Relaxed crystal structures

MnPd4Al3 (R-3m), relaxed in r2SCAN:
{"group": "R-3m", "cell": {"a": 4.334, "c": 21.242}, "sites": [["Mn", "3a", 0, 0, 0], ["Pd", "6c", 0, 0, 0.1278], ["Pd", "6c", 0, 0, 0.3782], ["Al", "3b", 0, 0, 0.5], ["Al", "6c", 0, 0, 0.2516]]}
